Relaxed structures: amorphous SiO2/HfO2 with an oxide layer of 75% Be and 25% Na

Each slab has the added oxide between SiO2 below and HfO2 above. Learned potentials melted, quenched and relaxed it. DFT then relaxed only its middle, for up to 12 steps.

A slab (Be6Hf24Na2O103Si24), relaxed in r2SCAN:
159
Lattice="10.5 0 0 0 10.5 0 0 0 28" pbc="T T F"
O 10.183 8.895 5.287
O 0.717 1.18 5.51
O 10.373 3.712 5.636
O 9.416 6.224 5.558
O 7.665 4.291 5.908
O 4.187 0.811 6.005
O 5.076 3.48 6.05
Si 0.645 10.102 5.982
Si 9.2 7.764 6.053
O 7.568 8.087 6.107
O 2.205 9.547 6.138
O 2.51 2.918 6.187
Si 9.216 4.729 6.212
Si 0.905 2.618 6.313
O 4.89 8.663 6.46
Si 3.995 2.358 6.579
O 5.842 6.102 6.617
Si 6.223 4.49 6.655
Si 3.746 9.859 6.678
Si 6.169 7.696 6.916
O 10.27 10.38 7.315
O 9.73 7.758 7.588
O 9.373 4.705 7.842
O 0.59 2.769 7.933
O 4.166 2.169 8.199
O 6.368 3.982 8.183
Si 9.988 9.17 8.329
O 3.679 10.112 8.299
O 6.127 0.39 8.48
O 6.428 7.874 8.539
Si 10.389 3.931 8.854
O 0.977 9.071 8.949
Si 4.596 0.791 8.961
O 8.571 9.499 9.006
O 0.903 4.867 9.615
Si 7.457 8.469 9.631
Si 5.91 4.324 9.691
O 4.335 4.015 9.9
O 9.517 3.087 9.972
Si 6.567 0.448 10.117
O 6.091 5.821 10.19
Na 0.624 1.267 10.301
O 5.026 0.979 10.522
O 6.873 3.405 10.602
O 8.069 7.343 10.604
Si 1.087 8.788 10.619
O 7.879 1.174 10.735
O 6.677 9.449 10.664
O 0.791 7.199 10.76
Si 8.27 2.744 10.97
Si 1.041 5.656 11.052
O 0.065 9.816 11.239
Si 3.551 4.005 11.296
O 2.557 8.96 11.35
Si 6.925 6.459 11.433
O 2.81 2.536 11.473
O 2.552 5.254 11.483
O 0.013 5.158 12.16
O 7.688 5.303 12.234
O 6.001 7.36 12.323
O 8.822 2.943 12.501
O 4.668 4.152 12.455
Na 8.867 9.503 12.564
Si 2.384 1.868 12.922
O 0.788 2.087 12.862
Si 2.746 9.184 12.965
O 2.685 0.319 13.164
Hf 9.11 5.277 13.54
Si 9.892 2.339 13.619
Be 5.301 7.755 13.578
O 4.056 8.602 13.626
O 8.866 7.222 13.804
O 1.438 8.485 13.765
Si 4.591 3.501 13.921
O 9.323 0.968 14.147
O 5.759 2.442 14.147
O 3.115 2.775 14.063
O 10.091 3.619 14.656
O 0.644 6.072 14.907
O 6.083 7.22 14.906
O 4.626 4.737 15.01
O 7.46 4.902 15.135
Si 0.92 7.66 15.052
Be 6.014 5.652 15.228
O 7.601 9.698 15.159
Be 8.638 0.511 15.426
Hf 7.948 7.786 15.414
Be 6.446 2.454 15.453
O 10.11 8.442 15.779
Be 6.597 0.071 15.931
O 7.429 1.439 16.094
O 1.92 8.046 16.333
Hf 0.558 4.595 16.415
O 9.641 0.414 16.678
O 5.861 3.193 16.7
O 9.221 5.95 16.681
O 5.374 0.098 16.793
O 2.443 5.566 16.799
O 2.556 0.085 16.991
O 1.878 3.115 16.979
O 5.841 5.72 16.969
Hf 4.128 4.45 17.087
Hf 0.72 9.751 17.058
Hf 7.71 4.447 17.174
O 9.58 3.446 17.312
Be 4.091 9.949 17.492
O 7.596 8.004 17.575
O 4.157 8.338 17.963
Hf 2.353 7.055 18.125
Hf 5.889 1.645 18.186
Hf 2.474 1.69 18.244
Hf 9.103 1.65 18.219
Hf 9.386 7.087 18.308
Hf 5.816 7.221 18.284
O 4.12 2.931 18.404
O 0.518 8.386 18.494
O 7.49 2.945 18.553
O 0.573 5.781 18.563
O 0.591 0.757 18.692
O 4.08 5.826 18.721
O 4.132 0.443 18.814
O 7.554 0.431 18.762
O 7.682 5.771 18.786
O 2.341 1.68 20.372
O 5.84 1.677 20.372
O 9.346 1.682 20.373
O 2.339 6.929 20.37
O 5.843 6.926 20.368
O 9.351 6.931 20.371
O 2.337 4.402 20.568
O 5.84 4.399 20.565
O 9.341 4.402 20.565
O 5.841 9.649 20.566
O 2.342 9.652 20.571
O 9.343 9.652 20.57
Hf 0.592 0.267 20.858
Hf 4.09 0.266 20.857
Hf 7.59 0.264 20.857
Hf 0.59 5.519 20.854
Hf 4.088 5.514 20.85
Hf 7.589 5.514 20.852
Hf 2.337 2.929 21.957
Hf 5.837 2.928 21.957
Hf 9.34 2.931 21.957
Hf 2.341 8.178 21.957
Hf 5.841 8.176 21.955
Hf 9.344 8.18 21.959
O 0.59 1.637 22.33
O 4.089 1.632 22.33
O 7.586 1.633 22.328
O 0.591 6.886 22.331
O 4.092 6.881 22.324
O 7.591 6.883 22.324
O 0.586 4.08 22.384
O 4.089 4.074 22.378
O 7.589 4.075 22.379
O 0.593 9.328 22.387
O 4.093 9.322 22.382
O 7.589 9.324 22.383

A slab (Be6Hf24Na2O103Si24), relaxed in r2SCAN:
159
Lattice="10.5 0 0 0 10.5 0 0 0 28" pbc="T T F"
O 1.71 0.561 5.475
O 2.025 3.406 5.602
O 8.828 3.955 5.913
O 2.77 6.049 5.865
O 9.518 6.581 5.855
O 10.242 9.147 5.949
O 4.935 7.755 5.978
O 2.35 8.626 5.983
Si 1.447 2 6.196
O 10.325 1.927 6.318
Si 1.227 9.735 6.318
O 7.623 1.511 6.423
Si 3.375 7.465 6.433
O 7.717 8.217 6.529
Si 2.111 4.739 6.578
Si 9.323 7.994 6.637
Si 8.882 2.516 6.69
Si 9.522 5.212 6.697
Si 6.15 8.318 6.949
O 5.924 9.937 7.041
O 0.576 4.932 7.077
Si 6.875 0.625 7.589
O 2.175 1.933 7.653
O 3.033 4.495 7.874
O 1.116 10.161 7.908
O 8.635 5.38 8.065
O 3.365 7.484 8.058
O 9.944 7.774 8.143
O 8.842 2.826 8.288
O 5.944 7.46 8.329
O 8.086 10.448 8.435
O 5.98 1.523 8.582
Si 1.67 0.915 8.805
Si 8.258 4.146 9.04
Si 4.543 7.228 9.148
O 6.67 3.954 9.263
Si 3.227 4.448 9.428
O 0.512 1.83 9.512
Si 5.713 2.682 9.722
O 4.156 3.167 9.725
Si 10.311 7.974 9.694
O 4.097 5.773 9.808
O 2.815 0.65 9.856
O 1.718 4.277 10.025
O 1.384 7.956 9.956
Si 8.327 10.205 10.064
O 9.462 4.045 10.219
O 9.718 9.412 10.163
Si 0.434 3.264 10.28
O 4.785 7.985 10.567
O 7.147 9.257 10.706
O 9.625 6.9 10.769
O 8.477 1 11.039
O 4.841 10.411 11.04
Si 3.319 0.298 11.324
O 5.951 2.341 11.255
Be 1.687 8.352 11.345
Si 5.685 9.096 11.367
O 0.734 2.83 11.812
O 2.254 9.701 11.881
Si 10.119 6.689 12.303
Be 4.924 2.362 12.356
O 3.543 1.425 12.505
O 0.924 7.679 12.541
O 10.449 5.143 12.639
Si 8.775 1.125 12.655
O 10.064 0.215 13.039
Si 10.464 3.554 13.025
O 5.615 8.868 12.987
O 9.052 2.714 13.098
O 8.999 7.058 13.432
O 7.499 0.594 13.509
O 5.016 3.279 13.564
Na 6.469 5.165 13.667
Hf 1.102 9.667 13.77
Na 2.654 5.098 13.868
Be 4.444 8.299 13.899
Be 3.218 1.003 14.011
O 0.884 3.498 14.339
O 4.636 6.671 14.332
O 3.083 9.12 14.255
O 1.799 0.909 14.605
Si 9.242 7.689 14.936
O 0.116 8.521 15.003
Hf 6.648 10.102 14.986
O 4.402 0.805 15.063
O 7.958 8.653 15.141
Hf 5.062 2.848 15.444
O 5.038 8.734 15.535
Be 3.741 9.783 15.559
O 3.636 4.336 15.746
Hf 0.483 2.192 15.847
O 6.635 4.125 15.86
Si 4.835 7.114 15.867
O 6.777 1.564 15.979
O 9.28 3.001 16.072
O 9.452 6.543 16.083
Be 7.798 2.897 16.274
O 10.239 0.388 16.35
O 6.175 6.726 16.771
O 3.499 6.851 16.801
O 3.115 9.821 17.033
O 6.678 9.794 17.122
O 1.865 2.704 17.297
O 4.423 2.676 17.508
Hf 3.089 4.43 17.584
Hf 6.648 4.776 17.792
O 7.434 3.003 17.946
Hf 3.092 1.137 18.034
Hf 10.096 6.61 17.964
O 0.905 8.193 18.017
Hf 10.123 9.902 17.971
Hf 6.675 1.148 18.06
Hf 2.999 8.147 18.244
Hf 6.752 8.143 18.193
O 8.819 8.266 18.179
O 1.401 5.489 18.387
O 8.273 5.672 18.536
O 8.419 0.359 18.646
O 4.806 5.104 18.56
O 1.347 0.278 18.659
O 4.872 0.467 18.686
O 4.875 8.294 18.733
O 3.098 1.623 20.212
O 6.598 1.63 20.217
O 10.092 1.627 20.206
O 3.107 6.871 20.207
O 6.613 6.878 20.211
O 10.097 6.872 20.202
O 3.103 4.344 20.407
O 10.102 4.344 20.403
O 6.602 4.35 20.414
O 3.105 9.596 20.399
O 6.603 9.6 20.406
O 10.1 9.599 20.396
Hf 1.351 0.211 20.685
Hf 4.853 0.214 20.697
Hf 8.351 0.218 20.691
Hf 1.352 5.457 20.689
Hf 4.853 5.462 20.696
Hf 8.355 5.465 20.693
Hf 3.099 2.873 21.799
Hf 6.6 2.88 21.803
Hf 10.098 2.874 21.795
Hf 3.104 8.125 21.79
Hf 6.608 8.127 21.795
Hf 10.103 8.126 21.785
O 1.343 1.577 22.16
O 4.846 1.58 22.173
O 8.351 1.585 22.169
O 1.35 4.021 22.223
O 4.847 4.023 22.227
O 8.352 4.028 22.224
O 1.353 6.83 22.155
O 4.858 6.83 22.166
O 8.363 6.834 22.168
O 1.354 9.271 22.21
O 4.853 9.271 22.219
O 8.356 9.277 22.217

A slab (Be6Hf24Na2O103Si24), relaxed in r2SCAN:
159
Lattice="10.5 0 0 0 10.5 0 0 0 28" pbc="T T F"
O 8.546 9.016 5.244
O 9.991 1.163 5.441
O 8.214 6.169 5.474
O 1.482 3.083 5.869
O 9.409 3.753 5.886
Si 7.879 7.685 6.007
Si 9.007 10.452 5.995
O 6.736 4.058 6.07
O 7.59 0.715 6.212
Si 10.462 2.546 6.23
O 2.165 5.665 6.153
O 6.249 7.796 6.163
Si 8.198 4.75 6.316
O 4.088 3.887 6.49
O 3.49 7.952 6.456
Si 2.477 4.132 6.637
O 5.176 10.099 6.679
Si 4.969 8.501 6.901
Si 5.566 3.624 7.118
Si 2.273 7.023 7.051
O 0.841 7.789 7.1
Si 6.334 0.602 7.231
O 9.816 9.944 7.321
O 5.664 2.043 7.431
O 8.616 7.689 7.445
O 10.492 2.224 7.813
Si 10.016 8.405 7.821
O 8.33 4.993 7.933
O 2.137 4.033 8.222
O 5.89 4.426 8.517
O 4.992 8.235 8.489
O 6.987 0.029 8.596
O 2.608 6.528 8.576
Be 0.843 1.649 8.817
O 2.099 0.859 8.95
Si 7.31 4.896 9.197
Si 3.7 7.572 9.277
O 10.45 8.383 9.396
O 2.977 8.951 9.654
Si 1.768 3.832 9.827
O 0.433 2.776 10.004
O 8.149 3.684 9.969
Si 2.458 10.374 10.119
Si 7.525 10.47 10.101
O 8.665 1.168 10.338
O 7.097 6.012 10.335
O 8.091 9.03 10.293
Si 9.277 2.665 10.487
O 2.997 2.987 10.451
O 4.176 6.665 10.495
O 1.491 5.01 10.889
Si 0.397 8.658 10.95
O 3.712 0.507 11.127
O 1.187 10.096 11.06
O 6.256 0.03 11.153
O 1.444 7.48 11.354
Si 3.787 2.221 11.592
Be 8.414 8.492 11.641
O 5.322 2.601 11.739
O 9.599 3.048 12.027
Si 7.049 6.19 11.974
Si 4.991 10.117 12.034
Si 4.317 6.973 12.056
O 9.821 8.673 12.108
Si 1.476 6.078 12.152
O 4.503 8.581 12.162
O 5.525 6.034 12.537
O 7.548 7.595 12.479
O 7.92 5.032 12.668
O 3.045 6.283 12.873
O 3.252 2.167 13.102
Si 8.654 3.713 13.127
O 0.422 5.854 13.313
O 5.024 0.265 13.471
O 7.558 2.546 13.52
Hf 5.53 2.235 13.767
Na 9.47 7.544 14.069
O 2.085 4.114 14.223
Be 2.539 2.652 14.4
O 9.403 3.799 14.557
O 4.95 3.864 14.627
O 8.38 10.267 14.641
Hf 3.779 5.343 14.862
Be 9.989 10.36 14.892
O 0.371 9.178 15.035
Hf 0.573 4.801 15.342
Hf 8.37 1.952 15.373
O 4.903 6.801 15.354
O 10.25 1.294 15.461
O 6.265 1.589 15.576
O 2.506 1.898 15.736
O 5.964 9.278 15.762
Na 4.035 10.435 15.78
Si 7.522 9.584 15.878
O 0.164 6.538 16.058
Be 5.632 7.811 16.199
O 8.097 8.105 16.304
O 2.753 4.87 16.522
Hf 0.785 8.341 16.719
O 7.913 3.207 16.806
O 2.71 7.917 16.857
O 8.009 0.297 17.001
Hf 1.086 1.756 17.135
O 0.161 3.745 17.058
Hf 6.153 1.974 17.601
O 0.713 10.337 17.586
O 5.113 3.603 17.836
O 5.726 7.494 17.795
O 4.808 0.656 18.056
Hf 7.978 7.487 18.245
O 9.852 8.375 18.21
Hf 3.301 4.009 18.276
Hf 8.991 3.646 18.426
Hf 3.803 7.517 18.442
O 9.995 1.852 18.542
Hf 9.355 10.425 18.586
O 2.319 2.329 18.744
O 8.113 5.547 18.811
O 2.813 5.811 19.004
Be 3.922 0.054 19.098
O 7.535 2.248 19.059
O 3.068 9.265 19.055
O 7.659 9.259 19.072
O 3.78 0.409 20.626
O 9.032 0.412 20.635
O 3.779 3.913 20.628
O 9.029 3.915 20.635
O 3.781 7.412 20.626
O 9.031 7.411 20.633
O 1.252 0.417 20.826
O 6.504 0.419 20.825
O 1.251 3.916 20.823
O 6.503 3.918 20.826
O 1.253 7.415 20.825
O 6.505 7.418 20.828
Hf 2.366 2.167 21.11
Hf 7.618 2.167 21.117
Hf 2.367 5.666 21.111
Hf 7.619 5.667 21.119
Hf 2.368 9.166 21.111
Hf 7.62 9.167 21.118
Hf 5.031 0.415 22.211
Hf 10.284 0.416 22.218
Hf 5.032 3.916 22.212
Hf 10.284 3.916 22.217
Hf 5.032 7.416 22.213
Hf 10.284 7.415 22.217
O 0.93 2.167 22.639
O 3.737 2.164 22.581
O 6.178 2.167 22.639
O 8.988 2.167 22.59
O 0.931 5.665 22.637
O 3.739 5.668 22.582
O 6.178 5.666 22.64
O 8.989 5.668 22.593
O 0.93 9.167 22.638
O 3.738 9.164 22.584
O 6.178 9.168 22.639
O 8.99 9.163 22.592

A slab (Be6Hf24Na2O103Si24), relaxed in r2SCAN:
159
Lattice="10.5 0 0 0 10.5 0 0 0 28" pbc="T T F"
O 1.194 2.421 5.261
O 9.444 0.815 5.62
O 1.853 4.984 5.643
O 3.773 2.955 5.686
O 1.628 7.661 5.738
O 5.391 8.342 5.894
O 7.312 9.922 5.919
O 5.031 0.62 6.034
Si 2.246 3.444 5.978
O 3.962 6.274 5.964
O 1.341 10.381 6.039
Si 0.433 1.247 6.082
O 9.752 8.802 6.209
Si 2.404 6.354 6.333
O 6.418 5.698 6.465
Si 0.856 8.887 6.477
Si 5.823 9.786 6.508
Si 8.786 10.09 6.472
Si 4.861 2.137 6.593
O 6.269 3.005 6.605
Si 5.295 6.881 6.608
Si 6.443 4.4 7.457
O 0.125 1.775 7.586
O 2.088 3.343 7.577
O 2.34 6.485 7.962
O 4.353 1.982 8.144
O 1.108 8.76 8.074
O 5.719 9.681 8.137
O 8.699 10.322 8.087
O 5.27 7.155 8.21
O 5.158 4.375 8.453
O 7.704 4.504 8.488
Si 0.986 2.712 8.566
Si 1.553 7.498 8.976
Si 5.941 8.342 9.065
Si 4.365 3.206 9.193
O 0.121 3.906 9.213
O 7.539 8.228 9.317
Si 8.398 9.627 9.527
O 0.437 6.585 9.636
O 1.586 1.716 9.692
O 3.092 3.941 9.96
Si 7.71 4.578 10.145
O 2.532 8.042 10.12
Si 0.038 5.154 10.274
O 9.777 9.367 10.323
O 5.086 8.634 10.376
O 7.434 10.485 10.547
O 4.942 2.66 10.645
O 8.968 5.464 10.575
O 6.382 5.299 10.81
Si 3.588 8.936 10.902
O 3.144 10.481 10.886
O 7.899 3.167 10.952
Si 1.992 1.104 11.126
Si 3.664 3.397 11.413
O 0.799 4.791 11.631
O 0.708 0.469 11.849
Si 10.24 9.662 11.874
O 2.653 2.307 12.052
Si 7.35 10.45 12.179
Si 5.769 5.185 12.317
O 4.239 4.576 12.366
O 3.766 8.428 12.424
O 0.378 8.375 12.538
Si 7.75 2.903 12.564
O 7.015 1.435 12.72
O 8.83 9.97 12.677
O 6.343 9.293 12.793
O 5.778 6.685 12.971
O 6.697 4.094 13.129
Si 5.178 8.201 13.197
O 9.067 2.981 13.47
Hf 0.74 5.166 13.601
Na 8.477 7.747 13.572
Be 1.486 8.047 13.556
O 1.912 6.619 13.875
O 9.568 5.909 14.21
O 1.898 9.145 14.575
O 4.684 8.453 14.712
O 0.251 0.665 14.942
O 0.973 3.886 15.135
Be 3.213 8.855 15.178
Hf 9.853 2.279 15.317
Na 6.762 3.443 15.55
Be 0.901 9.941 15.471
O 7.759 7.24 15.71
O 8.096 1.436 15.836
Hf 9.156 5.893 16.185
Be 4.874 8.232 16.281
O 8.892 3.996 16.603
O 3.363 8.697 16.702
O 0.524 6.233 16.753
O 5.343 6.859 16.909
O 0.674 9.375 16.939
O 5.72 2.193 17.025
O 5.757 9.471 17.019
O 0.339 2.413 17.172
Hf 1.401 4.274 17.194
Hf 7.081 0.679 17.33
Hf 7.154 7.809 17.499
O 2.804 5.746 17.634
Hf 1.723 7.663 17.631
O 8.314 9.423 17.606
O 2.737 2.951 17.903
Be 1.881 1.556 18.234
O 8.56 6.59 18.177
O 3.2 0.652 18.394
O 8.549 1.148 18.638
Hf 4.569 2.455 18.573
Hf 4.472 6.201 18.627
Hf 4.34 9.575 18.642
Hf 10.016 9.869 18.58
Hf 9.413 2.976 18.705
O 0.508 4.307 19.021
O 5.236 4.363 18.986
O 3.207 7.89 19.043
O 5.732 0.715 19.115
O 0.709 0.914 19.129
O 0.464 8.09 19.113
O 5.845 7.841 19.168
O 8.244 4.344 19.366
Be 8.815 5.734 19.454
O 4.539 2.615 20.762
O 9.79 2.617 20.76
O 4.538 6.118 20.76
O 9.788 6.118 20.759
O 4.538 9.616 20.759
O 9.789 9.619 20.758
O 1.817 2.609 20.956
O 7.067 2.611 20.957
O 1.817 6.108 20.956
O 7.067 6.109 20.958
O 1.817 9.61 20.956
O 7.067 9.61 20.955
Hf 0.703 0.86 21.245
Hf 5.954 0.859 21.244
Hf 0.704 4.359 21.244
Hf 5.954 4.361 21.245
Hf 0.705 7.86 21.242
Hf 5.954 7.86 21.244
Hf 3.29 2.609 22.346
Hf 8.541 2.61 22.346
Hf 3.289 6.109 22.345
Hf 8.54 6.11 22.344
Hf 3.29 9.608 22.344
Hf 8.54 9.609 22.345
O 4.585 0.861 22.716
O 9.835 0.864 22.718
O 4.585 4.364 22.717
O 9.835 4.365 22.714
O 4.585 7.864 22.717
O 9.836 7.865 22.715
O 2.145 0.858 22.77
O 7.395 0.859 22.769
O 2.144 4.358 22.77
O 7.395 4.359 22.773
O 2.144 7.858 22.768
O 7.395 7.859 22.77

A slab (Be6Hf24Na2O103Si24), relaxed in r2SCAN:
159
Lattice="10.5 0 0 0 10.5 0 0 0 28" pbc="T T F"
O 4.05 3.231 5.38
O 6.595 4.036 5.453
O 1.349 4.02 5.633
O 7.47 6.649 5.643
O 6.12 1.372 5.79
O 5.039 7.69 5.798
O 3.249 5.728 5.863
Si 5.555 2.891 5.965
O 6.96 9.418 6
Si 2.902 4.169 6.113
O 9.084 4.483 6.051
Si 7.578 5.099 6.217
Si 6.583 7.89 6.279
O 8.576 0.774 6.471
Si 0.034 3.964 6.617
Si 3.808 7.034 6.627
Si 7.029 0.372 6.726
O 2.605 8.134 6.737
O 0.008 2.388 7.005
O 0.534 10.145 6.969
Si 9.966 0.881 7.281
O 5.448 2.96 7.571
Si 1.488 8.949 7.623
O 2.979 3.756 7.704
O 0.316 5.029 7.808
O 6.995 5.216 7.752
O 6.71 7.757 7.904
O 4.504 6.445 8.001
O 0.514 7.755 8.178
O 6.599 0.377 8.35
Si 4.164 3.02 8.528
Si 6.077 6.374 8.471
O 2.411 9.719 8.708
O 9.461 0.794 8.811
Si 0.559 6.25 8.819
O 3.743 1.508 8.937
Si 2.659 0.545 9.682
O 1.937 6.147 9.683
O 9.768 5.904 9.796
Si 6.558 10.161 9.819
O 1.26 1.355 9.854
O 4.833 3.788 9.869
Si 10.171 1.6 10.043
O 9.967 3.226 10.041
O 6.087 6.126 10.017
O 7.777 9.072 10.194
O 5.224 9.364 10.207
O 7.604 4.177 10.482
Si 9.185 4.548 10.57
Si 6.025 4.626 10.668
O 6.886 0.908 10.834
Si 2.316 6.731 11.112
O 3.142 0.268 11.198
O 3.771 7.171 11.289
O 9.527 0.98 11.366
Be 4.915 8.406 11.379
Si 7.765 8.475 11.694
Si 8.011 0.98 12.015
O 9.06 7.567 12.015
O 6.363 7.711 12.034
O 9.621 4.942 12.107
O 1.114 6.741 12.129
O 5.687 4.941 12.21
Be 5.739 6.395 12.694
Si 10.028 6.427 12.662
O 7.882 9.852 12.666
O 4.211 9.039 12.811
Si 3.337 10.487 12.787
O 7.809 2.117 13.048
O 1.84 10.233 13.351
O 4.298 0.897 13.69
Na 6.156 3.265 13.963
O 9.793 0.215 14.082
O 5.114 6.882 14.077
Be 8.681 9.712 14.067
O 10.008 6.466 14.236
Si 4.501 8.401 14.346
Na 9.562 2.682 14.364
Si 0.81 0.084 14.58
Be 5.414 0.39 14.672
O 8.331 8.51 14.953
O 1.282 1.534 15.147
O 7.015 5.22 15.053
O 3.111 8.389 15.086
O 5.608 9.347 15.065
Be 6.028 6.311 15.185
Be 9.153 7.218 15.222
O 6.371 1.274 15.406
O 0.754 9.523 15.802
O 6.106 6.921 16.634
O 8.717 6.871 16.734
O 8.598 3.361 16.768
O 3.332 3.504 16.846
Hf 2.13 8.508 16.848
Hf 7.388 8.613 16.824
O 3.053 0.021 16.934
Hf 2.052 1.888 16.939
O 6.065 3.483 16.948
O 0.806 3.599 16.872
O 0.898 6.815 16.857
Hf 7.226 1.789 17.041
O 3.406 6.712 16.974
O 8.304 10.45 16.95
Hf 7.281 5.081 17.06
Hf 2.012 5.174 17.366
O 5.727 8.948 18.054
O 0.475 1.449 18.152
Hf 9.892 3.416 18.348
Hf 4.751 7.016 18.345
O 5.718 1.466 18.36
Hf 4.658 3.447 18.389
Hf 9.993 6.944 18.373
O 0.496 8.802 18.385
Hf 9.735 10.38 18.407
Hf 4.378 10.451 18.428
O 5.799 5.283 18.569
O 8.436 8.554 18.731
O 8.56 5.141 18.759
O 0.564 5.192 18.788
O 3.266 8.625 18.801
O 8.53 1.723 18.867
O 3.219 1.77 18.85
O 3.288 5.079 18.921
O 4.4 3.415 20.499
O 9.65 3.416 20.494
O 4.398 6.913 20.493
O 9.647 6.914 20.488
O 4.403 10.418 20.499
O 9.651 10.419 20.492
O 1.87 3.416 20.693
O 7.119 3.413 20.692
O 1.867 6.916 20.682
O 7.118 6.915 20.682
O 1.873 10.418 20.693
O 7.12 10.414 20.689
Hf 2.987 1.667 20.983
Hf 8.236 1.665 20.976
Hf 2.984 5.167 20.977
Hf 8.234 5.165 20.971
Hf 2.984 8.665 20.974
Hf 8.234 8.664 20.969
Hf 0.395 3.415 22.082
Hf 5.648 3.414 22.084
Hf 0.395 6.915 22.074
Hf 5.647 6.913 22.077
Hf 0.397 10.414 22.08
Hf 5.648 10.412 22.084
O 9.597 5.17 22.45
O 4.35 8.663 22.449
O 9.599 8.666 22.444
O 1.541 1.666 22.507
O 4.349 1.668 22.463
O 6.792 1.662 22.503
O 9.598 1.667 22.454
O 1.539 5.168 22.501
O 4.348 5.168 22.454
O 6.792 5.166 22.499
O 1.541 8.662 22.499
O 6.793 8.661 22.499

A slab (Be6Hf24Na2O103Si24), relaxed in r2SCAN:
159
Lattice="10.5 0 0 0 10.5 0 0 0 28" pbc="T T F"
O 5.556 5.339 5.446
O 2.915 6.08 5.473
O 3.831 10.454 5.486
O 4.749 7.971 5.567
O 6.627 9.704 5.59
O 1.243 9.675 5.72
O 7.293 3.114 5.998
Si 4.431 6.442 5.952
O 9.223 9.119 5.988
Si 5.069 9.499 6.025
O 1.045 4.351 6.107
O 0.517 7.113 6.105
Si 2.395 0.167 6.284
O 1.891 1.73 6.339
O 9.864 2.401 6.41
Si 6.113 4.17 6.445
Si 1.555 5.878 6.363
Si 0.204 8.68 6.497
Si 7.862 9.688 6.666
Si 0.844 2.901 6.843
O 4.822 3.277 6.917
Si 8.362 2.306 6.976
O 8.015 0.734 7.155
O 4.457 6.346 7.566
O 5.171 9.845 7.624
O 6.718 4.893 7.783
O 2.683 10.059 7.771
O 1.917 5.953 7.944
O 7.599 8.615 7.881
O 0.293 8.938 8.104
O 8.348 3.036 8.447
Si 4.509 2.993 8.496
O 0.941 3.118 8.457
Si 3.371 5.82 8.629
Si 4.021 10.445 8.606
O 3.85 1.557 8.696
Si 7.117 3.914 9.027
O 3.652 4.265 9.046
O 5.881 2.919 9.337
Si 7.196 8.386 9.418
Si 0.577 9.127 9.693
O 5.823 7.622 9.758
O 3.396 6.747 9.926
Si 0.866 3.382 10.049
O 4.421 9.953 10.054
O 1.641 10.32 10.071
O 8.34 7.473 10.153
O 7.221 9.834 10.172
O 7.397 4.703 10.4
O 0.973 4.97 10.369
O 0.982 7.711 10.362
O 9.761 9.76 10.37
O 10.012 2.809 10.726
O 2.078 2.465 10.754
Si 4.685 7.143 10.817
Si 8.434 10.073 11.204
Si 1.905 0.887 11.276
Si 0.885 6.351 11.281
O 5.12 5.705 11.449
Si 4.459 9.889 11.69
Si 6.607 5.083 11.792
Si 8.537 7.253 11.752
O 8.5 1.018 11.88
O 4.28 8.263 11.897
O 9.936 6.544 12.014
O 3.191 0.351 12.09
Si 9.808 1.975 12.117
Na 3.312 4.295 12.132
O 0.625 0.979 12.252
O 7.386 6.369 12.404
O 8.374 8.839 12.376
O 1.925 6.115 12.457
O 5.769 10.303 12.47
O 6.445 3.875 12.779
O 9.806 2.873 13.422
Be 6.221 0.621 13.688
Be 5.47 3.26 13.74
Be 7.771 9.124 13.936
Be 1.762 5.771 13.956
O 5.41 1.788 14.168
O 4.117 3.805 14.292
O 7.502 0.072 14.427
O 1.523 4.292 14.506
O 10.371 0.502 14.831
Be 4.053 2.233 14.809
O 7.782 7.948 14.82
O 2.621 1.422 14.884
Hf 0.684 2.359 14.873
O 2.345 6.656 15.034
Be 0.398 9.774 15.467
Hf 2.973 4.401 16
Hf 8.393 0.627 16.197
O 1.714 9.462 16.211
O 9.654 2.376 16.318
Na 8.28 4.158 16.255
O 4.34 5.944 16.447
O 9.737 9.276 16.414
O 4.176 2.485 16.487
O 9.41 6.128 16.546
O 4.207 9.329 16.536
Hf 3.067 0.585 16.738
Hf 2.89 7.523 16.695
Hf 8.283 7.781 16.669
O 1.611 2.914 16.753
O 7.004 1.818 16.866
O 7.306 9.703 17.22
O 1.905 5.539 17.302
O 6.651 4.301 17.745
O 6.636 7.371 17.749
Hf 5.565 2.598 17.977
Hf 5.554 9.218 18.033
O 1.627 0.667 18.147
Hf 0.209 2.366 18.075
Hf 5.428 5.78 18.095
Hf 0.168 6.036 18.066
Hf 0.408 9.45 18.114
O 1.486 7.781 18.155
O 4.544 0.638 18.402
O 9.536 0.667 18.434
O 4.219 7.645 18.543
O 4.206 4.146 18.589
O 9.876 4.165 18.553
O 9.487 7.8 18.579
O 0.225 2.424 20.191
O 5.475 2.424 20.189
O 0.227 5.924 20.193
O 5.476 5.926 20.191
O 0.229 9.419 20.196
O 5.477 9.422 20.192
O 2.949 2.432 20.385
O 8.198 2.423 20.383
O 2.947 5.935 20.387
O 8.199 5.927 20.387
O 2.949 9.43 20.386
O 8.2 9.424 20.386
Hf 4.064 0.68 20.672
Hf 9.314 0.675 20.674
Hf 4.064 4.183 20.673
Hf 9.314 4.175 20.674
Hf 4.066 7.681 20.675
Hf 9.318 7.676 20.678
Hf 1.478 2.43 21.775
Hf 6.726 2.423 21.773
Hf 1.478 5.931 21.779
Hf 6.729 5.925 21.776
Hf 1.481 9.428 21.78
Hf 6.73 9.424 21.776
O 0.183 0.68 22.148
O 5.431 0.678 22.148
O 0.182 4.181 22.149
O 5.432 4.179 22.147
O 5.437 7.676 22.149
O 2.624 0.682 22.197
O 7.874 0.674 22.198
O 2.625 4.182 22.199
O 7.874 4.173 22.197
O 0.187 7.675 22.154
O 2.63 7.683 22.206
O 7.878 7.676 22.204
